Relaxed structures: Cmce Bi2TeO6(110) on Fm-3m BaO(100)

2 cells of Bi2TeO6(110) on 6 of BaO(100), with [001] along [001]; the film is strained by +2.7% and −4.6% in the plane and +0.5% along its normal. The learned potential PET-MAD placed the film on the substrate, for up to three pairs of terminations. DFT then relaxed up to 6 Å on each side of the interface, with the rest of the substrate held and the rest of the film rigid, and the same atoms of each slab alone.

The interface (42 Ba, 32 Bi, 138 O and 16 Te atoms), relaxed in r2SCAN+rVV10:
228
Lattice="3.9007 3.9007 0 -11.702 11.702 0 0 0 51.84" pbc="T T F"
Ba -0.001 3.9 6.505
Ba 3.9 3.899 6.505
Ba -3.901 7.8 6.505
Ba -0.001 7.8 6.505
Ba -7.802 11.701 6.505
Ba -3.901 11.701 6.505
O -1.955 5.843 6.643
O 1.946 5.843 6.643
O -5.856 9.743 6.643
O -1.955 9.743 6.643
O -9.757 13.644 6.643
O -5.856 13.644 6.643
Ba -1.947 1.954 9.235
Ba 1.953 1.954 9.235
O -0.007 3.905 9.177
O 3.893 3.905 9.177
Ba -5.848 5.855 9.235
Ba -1.947 5.855 9.235
O -3.908 7.806 9.177
O -0.007 7.806 9.177
Ba -9.749 9.755 9.235
Ba -5.848 9.755 9.235
O -7.809 11.706 9.177
O -3.908 11.706 9.177
Ba 0 0 12.015
O -1.95 1.95 12.015
O 1.95 1.95 12.015
Ba -3.901 3.901 12.015
Ba 0 3.901 12.015
O -5.851 5.851 12.015
O -1.95 5.851 12.015
Ba -7.801 7.801 12.015
Ba -3.901 7.801 12.015
O -9.752 9.752 12.015
O -5.851 9.752 12.015
Ba -7.801 11.702 12.015
O 0 0 14.773
Ba -1.95 1.95 14.773
Ba 1.95 1.95 14.773
O -3.901 3.901 14.773
O 0 3.901 14.773
Ba -5.851 5.851 14.773
Ba -1.95 5.851 14.773
O -7.801 7.801 14.773
O -3.901 7.801 14.773
Ba -9.752 9.752 14.773
Ba -5.851 9.752 14.773
O -7.801 11.702 14.773
Ba 0 0 17.531
O -1.95 1.95 17.531
O 1.95 1.95 17.531
Ba -3.901 3.901 17.531
Ba 0 3.901 17.531
O -5.851 5.851 17.531
O -1.95 5.851 17.531
Ba -7.801 7.801 17.531
Ba -3.901 7.801 17.531
O -9.752 9.752 17.531
O -5.851 9.752 17.531
Ba -7.801 11.702 17.531
Ba -2.077 5.787 20.177
O -3.805 7.711 20.222
O -0.097 3.918 20.282
Ba 1.994 5.749 20.25
O -0.088 7.706 20.33
Ba -2.01 9.793 20.302
O -11.593 11.693 20.265
Ba -9.687 13.642 20.311
O -7.776 7.913 20.401
Ba -9.686 9.811 20.353
Ba -5.781 9.772 20.39
O -7.729 11.779 20.521
O 1.806 5.774 22.815
Ba -0.362 7.52 22.833
O -9.575 13.824 22.844
Ba 0.016 3.779 22.922
O -1.882 9.663 22.869
O -5.503 9.847 22.864
Ba -7.504 7.646 23.202
Ba -7.705 12.012 23.202
Ba -0.201 0.203 23.512
O -2.433 5.324 23.553
Ba -3.918 7.847 23.566
O -9.543 10.056 23.628
O -0.114 2.824 25.434
Bi -2.564 4.525 25.512
O -5.877 8.431 25.478
O -3.508 9.718 25.745
Bi -8.995 9.822 25.657
O -6.332 11.271 25.66
O -0.392 5.475 25.753
O 2.417 3.673 25.997
O -3.056 6.491 26.248
O -0.893 8.329 26.248
Te -5.231 9.945 26.331
O -9.069 11.93 26.27
O -7.082 13.973 26.294
Te 0.71 4.134 26.456
Bi -5.201 6.355 27.134
Bi -11.128 12.1 27.26
O 1.498 5.652 27.515
O -4.416 11.519 27.487
Bi -1.506 6.848 27.769
Bi -7.585 12.415 27.843
O -5.89 9.323 28.004
O 0.072 3.347 28.052
O -2.579 4.28 28.378
O -8.554 10.107 28.421
O -1.797 8.753 28.803
O -3.68 6.805 28.881
O -9.571 12.609 28.907
O -7.629 14.505 28.871
Te -1.707 2.782 29.01
Te -7.594 8.62 28.986
O -0.705 1.34 29.594
O -6.562 7.209 29.571
Bi 2.049 3.013 29.979
Bi -3.788 8.886 29.953
O 0.636 6.237 30.096
O -5.231 12.077 30.102
O -0.815 3.771 30.437
O -6.706 9.635 30.42
Bi -3.995 5.336 30.466
Bi -9.895 11.096 30.528
O -1.817 6.321 31.005
O -7.668 12.172 31.005
Te -0.35 5.31 31.538
O -4.274 7.288 31.543
O -2.28 9.181 31.535
Te -6.2 11.161 31.538
O -10.125 13.139 31.543
O -8.131 15.032 31.535
O 1.119 4.297 32.069
O -4.732 10.148 32.069
Bi -0.534 1.498 32.468
Bi -6.385 7.349 32.468
O 0.021 6.853 32.731
O -5.83 12.704 32.731
O -1.346 4.282 32.895
O -7.197 10.133 32.895
Bi -2.752 7.642 33.176
Bi -8.603 13.493 33.176
O -3.81 5.457 33.615
O -9.661 11.308 33.615
O 1.008 1.992 34.098
Te -2.859 3.919 34.103
O 3.024 3.894 34.106
O -4.843 7.843 34.098
O -2.827 9.745 34.106
Te -8.71 9.77 34.103
O -1.906 2.38 34.589
O -7.757 8.231 34.589
Bi 0.926 4.096 35.031
Bi -4.925 9.947 35.031
O -0.472 7.454 35.305
O -6.323 13.305 35.305
O -1.833 4.884 35.474
O -7.684 10.735 35.474
Bi -5.192 6.339 35.736
Bi -11.043 12.19 35.736
O -2.936 7.44 36.132
O -8.787 13.291 36.132
O 0.458 2.556 36.67
O 2.452 4.449 36.663
Te -1.468 6.429 36.666
O -5.393 8.407 36.67
O -3.399 10.3 36.663
Te -7.319 12.28 36.666
O 0.001 5.416 37.196
O -5.85 11.267 37.196
Bi -1.653 2.616 37.596
Bi -7.504 8.467 37.596
O -1.098 7.971 37.858
O -6.949 13.823 37.858
O -2.465 5.401 38.023
O -8.316 11.252 38.023
Bi 1.98 2.91 38.303
Bi -3.871 8.761 38.303
O -4.929 6.576 38.742
O -10.78 12.427 38.742
O -0.111 3.111 39.226
Te -3.978 5.037 39.23
O 1.905 5.013 39.233
O -5.962 8.962 39.226
Te -9.829 10.889 39.23
O -3.946 10.864 39.233
O -3.025 3.499 39.717
O -8.876 9.35 39.717
Bi -0.115 5.208 40.212
Bi -5.966 11.059 40.212
O -1.625 8.351 40.324
O -7.476 14.202 40.324
O -3.032 5.943 40.744
O -8.883 11.794 40.744
Bi -0.446 1.635 40.867
Bi -6.297 7.486 40.867
O 1.739 2.691 41.135
O -4.112 8.542 41.135
Te -2.667 7.583 41.783
Te -8.518 13.434 41.783
O -0.629 3.645 41.884
O 1.349 5.584 41.862
O -6.48 9.496 41.884
O -4.502 11.435 41.862
O -1.173 6.697 42.56
O -7.024 12.548 42.56
O -2.013 9.298 42.655
O -7.864 15.149 42.655
Bi -2.699 3.728 42.856
Bi -8.55 9.579 42.856
O -3.562 6.887 43.346
O -9.414 12.738 43.346
Bi 0.822 4.085 43.645
Bi -5.029 9.935 43.645
O -0.123 1.945 44.281
O -5.974 7.796 44.281
O -1.233 4.389 44.393
Te -5.383 6.059 44.364
O 0.65 6.216 44.437
O -7.084 10.24 44.393
Te -11.234 11.91 44.364
O -5.201 12.067 44.437
Bi -1.454 6.434 44.821
Bi -7.305 12.286 44.821
O -4.003 4.982 44.984
O -9.854 10.833 44.984
O 2.995 3.335 45.304
O -2.856 9.186 45.304

The strained slab of Cmce Bi2TeO6(110) alone (32 Bi, 96 O and 16 Te atoms), relaxed in r2SCAN+rVV10:
144
Lattice="3.9007 3.9007 0 -11.702 11.702 0 0 0 33.6" pbc="T T F"
O -5.687 11.119 6.793
O -5.972 8.296 7.045
O -0.687 3.243 7.118
Bi -2.908 3.985 7.256
Bi -8.842 9.486 7.252
O 2.189 3.196 7.581
O 0.081 5.732 7.657
Te -5.234 9.72 7.875
O -6.89 13.675 7.909
O -3.011 6.022 7.989
O -1.055 8.107 8.035
O -8.842 11.544 8.033
Te 0.674 4.025 8.113
O -3.624 9.197 8.534
Bi -10.986 11.849 8.662
Bi -5.145 6.214 8.826
O -4.475 12.02 8.924
O -2.523 3.872 9.52
O 1.804 4.968 9.527
Bi -1.584 6.609 9.509
O -6.252 9.841 9.454
O 0.09 2.948 9.608
Bi -7.575 12.309 9.643
O -8.661 10.278 10.362
O -7.644 14.56 10.419
O -3.67 6.74 10.542
O -1.698 8.683 10.548
O -9.63 12.656 10.452
Te -1.625 2.636 10.613
Te -7.631 8.766 10.583
O -6.555 7.289 10.85
Bi 2.048 3.059 11.506
Bi -3.75 8.877 11.474
O -0.652 1.416 11.576
O -5.197 11.954 11.644
O 0.668 6.384 11.722
O -0.896 4.064 11.755
O -6.639 9.589 12.044
Bi -4.05 5.288 12.212
Bi -9.969 11.168 12.153
O -1.826 6.359 12.6
O -7.677 12.21 12.6
Te -0.358 5.348 13.134
O -4.283 7.326 13.138
O -2.288 9.219 13.131
Te -6.209 11.199 13.134
O -10.134 13.177 13.138
O -8.139 15.07 13.131
O 1.111 4.335 13.664
O -4.74 10.186 13.664
Bi -0.543 1.535 14.064
Bi -6.394 7.386 14.064
O 0.012 6.89 14.326
O -5.839 12.741 14.326
O -1.355 4.319 14.491
O -7.206 10.17 14.491
Bi -2.761 7.68 14.771
Bi -8.612 13.531 14.771
O -3.818 5.495 15.21
O -9.669 11.346 15.21
O 1 2.03 15.694
O 3.016 3.932 15.701
Te -2.868 3.956 15.698
O -4.851 7.881 15.694
Te -8.719 9.807 15.698
O -2.835 9.783 15.701
O -1.915 2.418 16.185
O -7.766 8.268 16.185
Bi 0.917 4.134 16.627
Bi -4.934 9.985 16.627
O -0.48 7.492 16.9
O -6.331 13.343 16.9
O -1.841 4.921 17.07
O -7.692 10.772 17.07
Bi -5.2 6.376 17.332
Bi -11.051 12.227 17.332
O -2.945 7.477 17.728
O -8.796 13.328 17.728
O 0.45 2.594 18.266
O 2.444 4.487 18.258
Te -1.477 6.467 18.262
O -5.401 8.444 18.266
O -3.407 10.338 18.258
Te -7.328 12.318 18.262
O -0.008 5.454 18.792
O -5.859 11.305 18.792
Bi -1.662 2.654 19.192
Bi -7.513 8.505 19.192
O -1.107 8.009 19.454
O -6.958 13.86 19.454
O -2.473 5.438 19.619
O -8.324 11.289 19.619
Bi 1.971 2.948 19.899
Bi -3.88 8.799 19.899
O -4.937 6.614 20.338
O -10.788 12.465 20.338
O -0.119 3.149 20.821
Te -3.987 5.075 20.826
O 1.897 5.051 20.829
O -5.97 9 20.821
Te -9.838 10.926 20.826
O -3.954 10.902 20.829
O -3.034 3.536 21.312
O -8.884 9.387 21.312
Bi -0.124 5.246 21.808
Bi -5.975 11.097 21.808
O -1.633 8.389 21.919
O -7.485 14.24 21.919
O -3.041 5.981 22.34
O -8.892 11.832 22.34
Bi -0.455 1.672 22.462
Bi -6.306 7.523 22.462
O 1.73 2.728 22.73
O -4.121 8.579 22.73
Te -2.675 7.62 23.379
Te -8.526 13.471 23.379
O -0.638 3.683 23.479
O 1.34 5.621 23.458
O -6.489 9.534 23.479
O -4.511 11.472 23.458
O -1.181 6.735 24.156
O -7.032 12.586 24.156
O -2.021 9.336 24.251
O -7.872 15.187 24.251
Bi -2.708 3.766 24.451
Bi -8.559 9.617 24.451
O -3.571 6.924 24.941
O -9.422 12.775 24.941
Bi 0.814 4.122 25.24
Bi -5.037 9.973 25.24
O -0.132 1.982 25.877
O -5.983 7.834 25.877
O -1.242 4.427 25.989
Te -5.392 6.097 25.959
O 0.642 6.254 26.033
O -7.093 10.278 25.989
Te -11.243 11.948 25.959
O -5.209 12.105 26.033
Bi -1.463 6.472 26.417
Bi -7.314 12.323 26.417
O -4.012 5.019 26.579
O -9.863 10.87 26.579
O 2.986 3.373 26.899
O -2.865 9.224 26.899

The interface (42 Ba, 32 Bi, 138 O and 16 Te atoms), relaxed in r2SCAN+rVV10:
228
Lattice="3.9007 3.9007 0 -11.702 11.702 0 0 0 53.76" pbc="T T F"
Ba -0.001 3.9 7.219
Ba 3.9 3.899 7.219
Ba -3.901 7.8 7.219
Ba -0.001 7.8 7.219
Ba -7.802 11.701 7.219
Ba -3.901 11.701 7.219
O -1.955 5.843 7.357
O 1.946 5.843 7.357
O -5.856 9.743 7.357
O -1.955 9.743 7.357
O -9.757 13.644 7.357
O -5.856 13.644 7.357
Ba -1.947 1.954 9.949
Ba 1.953 1.954 9.949
O -0.007 3.905 9.89
O 3.893 3.905 9.89
Ba -5.848 5.855 9.949
Ba -1.947 5.855 9.949
O -3.908 7.806 9.89
O -0.007 7.806 9.89
Ba -9.749 9.755 9.949
Ba -5.848 9.755 9.949
O -7.809 11.706 9.89
O -3.908 11.706 9.89
Ba 0 0 12.729
O -1.95 1.95 12.729
O 1.95 1.95 12.729
Ba -3.901 3.901 12.729
Ba 0 3.901 12.729
O -5.851 5.851 12.729
O -1.95 5.851 12.729
Ba -7.801 7.801 12.729
Ba -3.901 7.801 12.729
O -9.752 9.752 12.729
O -5.851 9.752 12.729
Ba -7.801 11.702 12.729
O 0 0 15.487
Ba -1.95 1.95 15.487
Ba 1.95 1.95 15.487
O -3.901 3.901 15.487
O 0 3.901 15.487
Ba -5.851 5.851 15.487
Ba -1.95 5.851 15.487
O -7.801 7.801 15.487
O -3.901 7.801 15.487
Ba -9.752 9.752 15.487
Ba -5.851 9.752 15.487
O -7.801 11.702 15.487
Ba 0 0 18.245
O -1.95 1.95 18.245
O 1.95 1.95 18.245
Ba -3.901 3.901 18.245
Ba 0 3.901 18.245
O -5.851 5.851 18.245
O -1.95 5.851 18.245
Ba -7.801 7.801 18.245
Ba -3.901 7.801 18.245
O -9.752 9.752 18.245
O -5.851 9.752 18.245
Ba -7.801 11.702 18.245
Ba -1.979 5.921 20.945
O -3.89 7.82 20.904
Ba -1.888 1.915 20.966
O -3.891 3.933 21.01
O 0.009 3.953 20.99
Ba -5.879 5.904 21.024
Ba 1.929 1.937 21.096
Ba -5.86 13.636 21.051
O -7.761 15.515 21.088
Ba -5.814 9.722 21.16
O -7.821 11.69 21.219
O -3.943 11.734 21.151
O -1.891 2.075 23.51
Ba -3.869 3.957 23.52
O -1.929 5.938 23.519
O -9.696 13.645 23.616
O -5.771 5.794 23.653
O -5.911 9.721 23.685
Ba -0.07 4.029 23.758
Ba -7.902 11.722 23.945
Ba -7.526 7.59 23.957
Ba 3.616 4.005 24.072
Ba -3.685 7.714 24.299
O -5.969 13.709 24.445
O 1.528 4.269 26.124
O -1.171 4.421 26.431
O -4.123 10.169 26.37
O -5.41 7.83 26.45
Bi -5.607 13.274 26.457
O -7.072 10.528 26.597
Bi -3.404 3.508 26.912
O -3.708 5.608 27.076
O -1.698 7.605 27.134
O -9.687 11.4 27.125
O -7.652 13.399 27.134
Te -5.646 9.522 27.191
Te 0.292 3.689 27.358
Bi -5.811 5.886 27.839
Bi -7.823 15.385 28.145
O 1.415 2.457 28.16
O -1.233 2.59 28.269
O -6.738 8.355 28.511
O 0.344 5.096 28.631
Bi -8.188 11.873 28.672
Bi -2.321 6.255 28.758
O -5.219 10.494 28.817
O -3.424 3.72 29.123
O -9.215 9.45 29.122
O -4.414 6.356 29.628
O -2.481 8.234 29.701
Te 1.549 6.197 29.846
O -10.206 11.996 29.769
Te -4.268 12.011 29.847
O -8.176 13.921 29.795
O 2.55 4.738 30.381
O -3.283 10.644 30.618
Bi 1.46 2.451 30.72
Bi -4.459 8.468 30.785
O -1.291 3.496 30.943
O -7.192 9.335 31.03
O 0.147 5.974 31.137
O -5.743 11.761 31.109
Bi -4.769 4.852 31.304
Bi -10.538 10.561 31.45
O -2.442 5.855 31.835
O -8.293 11.706 31.835
O 0.953 0.971 32.374
Te -0.974 4.845 32.369
O -4.898 6.822 32.374
O -2.904 8.716 32.366
Te -6.825 10.695 32.369
O -8.755 14.566 32.366
O 0.495 3.831 32.899
O -5.356 9.682 32.899
Bi 2.742 4.933 33.299
Bi -3.109 10.784 33.299
O -0.604 6.387 33.562
O -6.455 12.238 33.562
O -1.97 3.816 33.726
O -7.821 9.667 33.726
Bi -3.377 7.177 34.007
Bi -9.228 13.028 34.007
O -4.434 4.992 34.446
O -10.285 10.843 34.446
O 0.384 1.526 34.929
O 2.4 3.429 34.937
O -5.467 7.378 34.929
Te 0.417 7.354 34.934
O -3.451 9.28 34.937
Te -5.434 13.204 34.934
O 1.37 5.815 35.42
O -4.481 11.666 35.42
Bi 0.301 3.63 35.862
Bi -5.55 9.481 35.862
O -1.096 6.988 36.136
O -6.947 12.839 36.136
O -2.457 4.418 36.305
O -8.308 10.269 36.305
Bi -5.816 5.873 36.567
Bi -11.667 11.724 36.567
O -3.561 6.974 36.963
O -9.412 12.825 36.963
O -0.166 2.09 37.501
O 1.828 3.983 37.493
Te -2.093 5.963 37.497
O -6.017 7.941 37.501
O -4.023 9.834 37.493
Te -7.944 11.814 37.497
O -0.624 4.95 38.027
O -6.475 10.801 38.027
Bi 1.623 6.051 38.427
Bi -4.228 11.902 38.427
O -1.723 7.506 38.689
O -7.574 13.357 38.689
O -3.089 4.935 38.854
O -8.94 10.786 38.854
Bi 1.355 2.444 39.134
Bi -4.495 8.295 39.134
O -5.553 6.111 39.573
O -11.404 11.961 39.573
O -0.735 2.645 40.057
O 1.281 4.548 40.064
O -6.586 8.496 40.057
Te -0.702 8.472 40.061
O -4.57 10.399 40.064
Te -6.553 14.323 40.061
O 0.251 6.934 40.548
O -5.6 12.784 40.548
Bi -0.794 4.709 40.973
Bi -6.645 10.56 40.973
O -3.431 5.607 41.348
O -9.281 11.458 41.348
O -2.072 8.142 41.469
O -7.923 13.993 41.469
Bi -1.117 1.135 41.755
Bi -6.968 6.986 41.755
O 1.131 2.176 41.955
O -4.72 8.027 41.955
O -1.324 3.19 42.631
Te -3.271 7.087 42.611
O -7.175 9.041 42.631
Te -9.122 12.938 42.611
O 0.64 5.03 42.673
O -5.211 10.881 42.673
O -1.857 6.13 43.435
O -7.708 11.981 43.435
Bi 0.527 7.093 43.691
Bi -5.324 12.944 43.691
O -4.36 5.891 43.784
O -10.211 11.742 43.784
O -3.144 8.409 44.068
O -8.995 14.26 44.068
O -1.022 1.196 44.307
O -6.873 7.047 44.307
Bi 0.096 3.556 44.355
Bi -5.755 9.407 44.355
Te -5.757 5.763 45.082
Te -11.608 11.614 45.082
O -1.912 3.837 45.191
O -7.763 9.688 45.191
O 0.014 5.626 45.285
O -5.837 11.477 45.285
Bi -2.029 5.931 45.688
O -1.061 8.053 45.673
Bi -7.88 11.782 45.688
O -6.912 13.904 45.673
O 0.652 0.938 46.478
O -5.199 6.789 46.478

The strained slab of Cmce Bi2TeO6(110) alone (32 Bi, 96 O and 16 Te atoms), relaxed in r2SCAN+rVV10:
144
Lattice="3.9007 3.9007 0 -11.702 11.702 0 0 0 33.6" pbc="T T F"
O 1.491 4.453 6.765
O -4.73 10.947 6.993
Bi -5.543 13.219 7.026
O -1.225 4.536 7.203
Bi -3.35 3.499 7.325
O -7.293 10.201 7.315
O -4.699 8.108 7.431
O -3.662 5.579 7.634
O -1.584 7.578 7.727
O -9.682 11.362 7.749
O -7.576 13.306 7.759
Te 0.295 3.722 7.916
Te -5.642 9.594 7.871
Bi -5.702 5.823 8.379
O 1.375 2.37 8.556
Bi -7.798 15.378 8.605
O -1.193 2.491 8.819
O -6.643 8.241 9.129
Bi -2.261 6.218 9.255
Bi -8.198 11.87 9.268
O -5.311 13.066 9.309
O 0.371 4.922 9.379
O -5.066 10.299 9.538
O -3.392 3.643 9.575
O -4.422 6.304 10.134
O -2.466 8.26 10.189
O -10.241 11.984 10.304
O -8.205 13.912 10.322
Te 1.563 6.181 10.373
Te -4.228 11.958 10.367
O 2.574 4.774 11.006
Bi 1.441 2.465 11.209
Bi -4.437 8.445 11.268
O -3.268 10.67 11.273
O -7.289 9.454 11.442
O -1.305 3.531 11.459
O -5.75 11.828 11.596
O 0.165 6.029 11.699
Bi -4.775 4.851 11.844
Bi -6.689 14.488 12
O -2.45 5.875 12.349
O -8.301 11.727 12.349
O 0.945 0.992 12.887
Te -0.982 4.865 12.883
O -4.906 6.843 12.887
O -2.912 8.736 12.88
Te -6.833 10.716 12.883
O -8.763 14.587 12.88
O 0.487 3.852 13.413
O -5.364 9.703 13.413
Bi 2.734 4.953 13.813
Bi -3.117 10.804 13.813
O -0.612 6.407 14.075
O -6.463 12.258 14.075
O -1.978 3.836 14.24
O -7.829 9.687 14.24
Bi -3.385 7.197 14.52
Bi -9.236 13.048 14.52
O -4.442 5.012 14.959
O -10.293 10.863 14.959
O 0.376 1.547 15.443
O -5.475 7.398 15.443
Te 0.409 7.374 15.447
Te -5.442 13.225 15.447
O 2.392 3.449 15.45
O -3.459 9.3 15.45
O 1.362 5.835 15.934
O -4.489 11.686 15.934
Bi 0.293 3.651 16.376
Bi -5.558 9.502 16.376
O -1.104 7.009 16.649
O -6.955 12.86 16.649
O -2.465 4.438 16.819
O -8.316 10.289 16.819
Bi 0.027 0.042 17.081
Bi -5.824 5.893 17.081
O -3.569 6.994 17.477
O -9.42 12.845 17.477
O -0.174 2.111 18.015
O 1.82 4.004 18.007
Te -2.101 5.984 18.011
O -6.025 7.962 18.015
O -4.031 9.855 18.007
Te -7.952 11.835 18.011
O -0.632 4.971 18.541
O -6.483 10.822 18.541
Bi 1.615 6.072 18.941
Bi -4.236 11.923 18.941
O -1.731 7.526 19.203
O -7.582 13.377 19.203
O -3.097 4.955 19.367
O -8.948 10.806 19.367
Bi 1.347 2.465 19.648
Bi -4.504 8.316 19.648
O -5.561 6.131 20.087
O -11.412 11.982 20.087
O -0.743 2.666 20.57
O 1.273 4.568 20.578
O -6.594 8.517 20.57
Te -0.71 8.493 20.575
O -4.578 10.419 20.578
Te -6.561 14.344 20.575
O 0.243 6.954 21.061
O -5.608 12.805 21.061
Bi -0.802 4.729 21.487
Bi -6.653 10.581 21.487
O -3.439 5.628 21.862
O -9.29 11.479 21.862
O -2.08 8.162 21.983
O -7.931 14.013 21.983
Bi -1.125 1.155 22.269
Bi -6.976 7.006 22.269
O 1.123 2.196 22.469
O -4.728 8.047 22.469
O -1.333 3.21 23.145
Te -3.279 7.107 23.125
O -7.184 9.061 23.145
Te -9.13 12.958 23.125
O 0.632 5.051 23.187
O -5.219 10.902 23.187
O -1.865 6.151 23.948
O -7.716 12.002 23.948
Bi 0.518 7.114 24.204
Bi -5.333 12.965 24.204
O -4.368 5.911 24.297
O -10.219 11.762 24.297
O -3.152 8.429 24.581
O -9.003 14.28 24.581
O -1.03 1.217 24.821
O -6.881 7.068 24.821
Bi 0.088 3.576 24.868
Bi -5.763 9.427 24.868
Te -5.765 5.784 25.595
Te -11.616 11.635 25.595
O -1.92 3.858 25.705
O -7.771 9.709 25.705
O 0.006 5.646 25.798
O -5.845 11.498 25.798
Bi -2.037 5.952 26.201
O -1.069 8.073 26.186
Bi -7.888 11.803 26.201
O -6.92 13.925 26.186
O 0.644 0.958 26.991
O -5.207 6.809 26.991

The interface (42 Ba, 32 Bi, 138 O and 16 Te atoms), relaxed in r2SCAN+rVV10:
228
Lattice="3.9007 3.9007 0 -11.702 11.702 0 0 0 53.76" pbc="T T F"
Ba -0.001 3.9 6.89
Ba 3.9 3.899 6.89
Ba -3.901 7.8 6.89
Ba -0.001 7.8 6.89
Ba -7.802 11.701 6.89
Ba -3.901 11.701 6.89
O -1.955 5.843 7.028
O 1.946 5.843 7.028
O -5.856 9.743 7.028
O -1.955 9.743 7.028
O -9.757 13.644 7.028
O -5.856 13.644 7.028
Ba -1.947 1.954 9.62
Ba 1.953 1.954 9.62
O -0.007 3.905 9.562
O 3.893 3.905 9.562
Ba -5.848 5.855 9.62
Ba -1.947 5.855 9.62
O -3.908 7.806 9.562
O -0.007 7.806 9.562
Ba -9.749 9.755 9.62
Ba -5.848 9.755 9.62
O -7.809 11.706 9.562
O -3.908 11.706 9.562
Ba 0 0 12.4
O -1.95 1.95 12.4
O 1.95 1.95 12.4
Ba -3.901 3.901 12.4
Ba 0 3.901 12.4
O -5.851 5.851 12.4
O -1.95 5.851 12.4
Ba -7.801 7.801 12.4
Ba -3.901 7.801 12.4
O -9.752 9.752 12.4
O -5.851 9.752 12.4
Ba -7.801 11.702 12.4
O 0 0 15.158
Ba -1.95 1.95 15.158
Ba 1.95 1.95 15.158
O -3.901 3.901 15.158
O 0 3.901 15.158
Ba -5.851 5.851 15.158
Ba -1.95 5.851 15.158
O -7.801 7.801 15.158
O -3.901 7.801 15.158
Ba -9.752 9.752 15.158
Ba -5.851 9.752 15.158
O -7.801 11.702 15.158
Ba 0 0 17.916
O -1.95 1.95 17.916
O 1.95 1.95 17.916
Ba -3.901 3.901 17.916
Ba 0 3.901 17.916
O -5.851 5.851 17.916
O -1.95 5.851 17.916
Ba -7.801 7.801 17.916
Ba -3.901 7.801 17.916
O -9.752 9.752 17.916
O -5.851 9.752 17.916
Ba -7.801 11.702 17.916
O -0.047 3.89 20.498
Ba -1.922 1.933 20.585
O -3.888 3.944 20.581
Ba -5.891 5.902 20.725
Ba -1.846 5.875 20.664
Ba -5.856 9.731 20.734
Ba -5.858 13.637 20.69
O -7.801 15.558 20.693
Ba 1.908 1.991 20.765
O -3.865 7.769 20.802
O -7.795 11.681 20.846
O -3.972 11.728 20.774
Ba -3.6 3.956 23.047
Ba -0.249 0.294 23.315
O 1.766 5.831 23.274
O -5.87 9.654 23.264
O -9.71 13.32 23.318
O -1.715 6.066 23.426
O -5.716 5.826 23.456
Ba -3.92 7.819 23.546
Ba -7.787 11.591 23.545
Ba -3.846 11.582 23.73
O -5.839 13.449 24.061
Ba 0.026 4.399 24.41
O 2.461 3.794 25.805
Bi -1.234 8.581 25.793
Bi -6.647 14.33 25.858
O -3.466 8.953 26.18
O -4.566 11.626 26.467
O -5.539 6.701 26.683
O 0.928 5.702 26.814
O -7.15 12.76 27.142
O -3.435 4.889 27.178
O -1.558 7.111 27.319
Te -3.423 10.507 27.297
O -8.961 10.612 27.251
Te 2.409 4.737 27.399
O -11.57 11.783 27.941
O -0.995 2.477 28.349
Bi -3.477 6.784 28.305
Bi -9.212 12.584 28.27
O 1.533 3.61 28.644
O -4.254 9.439 28.631
Bi 0.153 7.111 28.675
O -6.811 7.847 28.698
Bi -5.623 12.913 28.751
O -6.754 10.542 29.291
O -0.892 4.839 29.466
O -9.623 11.04 29.844
O -7.699 13.009 29.846
Te 0.016 3.293 29.886
O -3.84 5.199 29.882
O -1.921 7.198 29.918
Te -5.82 9.105 29.93
O 0.983 1.767 30.333
O -4.793 7.699 30.521
Bi -7.799 15.164 30.836
Bi -1.98 9.262 30.914
O -1.45 2.81 31.063
O -7.261 8.785 31.175
O -4.765 10.202 31.18
O 1.088 4.218 31.257
Bi -2.207 5.655 31.451
Bi -8.056 11.534 31.515
O -0.014 6.764 31.935
O -5.865 12.615 31.935
O -4.377 5.724 32.465
Te 1.454 5.754 32.468
O -2.471 7.732 32.473
O -10.228 11.575 32.465
Te -4.397 11.605 32.468
O -8.322 13.583 32.473
O 2.923 4.741 32.999
O -2.928 10.592 32.999
Bi 1.269 1.941 33.399
Bi -4.582 7.792 33.399
O -2.077 3.396 33.661
O -7.928 9.246 33.661
O 0.457 4.725 33.825
O -5.394 10.576 33.825
Bi -0.949 8.086 34.106
Bi -6.8 13.937 34.106
O -2.006 5.901 34.545
O -7.857 11.752 34.545
Te -1.056 4.362 35.033
O -4.924 6.288 35.036
O -3.039 8.287 35.028
Te -6.907 10.213 35.033
O -10.775 12.139 35.036
O -8.89 14.138 35.028
O -0.103 2.823 35.519
O -5.954 8.674 35.519
Bi 2.729 4.54 35.961
Bi -3.122 10.391 35.961
O -2.569 3.997 36.235
O -8.42 9.848 36.235
O -0.029 5.327 36.404
O -5.88 11.178 36.404
Bi -3.388 6.782 36.666
Bi -9.239 12.633 36.666
O -1.133 7.883 37.062
O -6.984 13.734 37.062
O 0.355 0.992 37.593
O 2.262 2.999 37.6
O -5.496 6.843 37.593
Te 0.335 6.873 37.596
O -3.589 8.85 37.6
Te -5.516 12.724 37.596
O 1.804 5.86 38.126
O -4.047 11.711 38.126
Bi 0.15 3.06 38.526
Bi -5.701 8.911 38.526
O -3.196 4.514 38.788
O -9.047 10.365 38.788
O -0.661 5.844 38.953
O -6.512 11.695 38.953
Bi -2.068 9.205 39.233
Bi -7.919 15.056 39.233
O -3.125 7.02 39.672
O -8.976 12.871 39.672
O -0.192 1.556 40.163
O 1.693 3.555 40.156
Te -2.175 5.481 40.16
O -6.043 7.407 40.163
O -4.158 9.406 40.156
Te -8.026 11.332 40.16
O -1.222 3.942 40.647
O -7.073 9.793 40.647
Bi 1.652 5.729 41.187
Bi -4.199 11.58 41.187
O -3.713 5.103 41.343
O -9.564 10.954 41.343
O -1.111 6.422 41.556
O -6.962 12.273 41.556
Bi 1.356 2.054 41.731
Bi -4.495 7.905 41.731
O -2.241 8.915 42.246
O -8.092 14.766 42.246
Te -0.742 7.94 42.748
Te -6.593 13.791 42.748
O -0.728 2.146 42.775
O 1.175 4.089 42.82
O -6.579 7.997 42.775
O -4.676 9.94 42.82
O -3.096 3.172 43.255
O -8.947 9.023 43.255
O -4.233 5.71 43.917
O -10.084 11.561 43.917
Bi -0.783 4.186 43.984
Bi -6.634 10.037 43.984
O -1.736 6.932 44.147
O -7.587 12.783 44.147
Bi 2.814 4.453 44.386
Bi -3.037 10.304 44.386
O -0.829 2.512 45.421
Te -3.216 6.413 45.386
O -6.68 8.363 45.421
Te -9.067 12.264 45.386
O 0.885 4.467 45.506
O -4.966 10.318 45.506
O -3.195 8.26 45.871
O -9.046 14.111 45.871
O -2.194 5.109 46.102
O -8.045 10.96 46.102
O -4.839 6.432 46.413
O -10.69 12.283 46.413
Bi 0.673 2.808 46.835
Bi -5.178 8.659 46.835
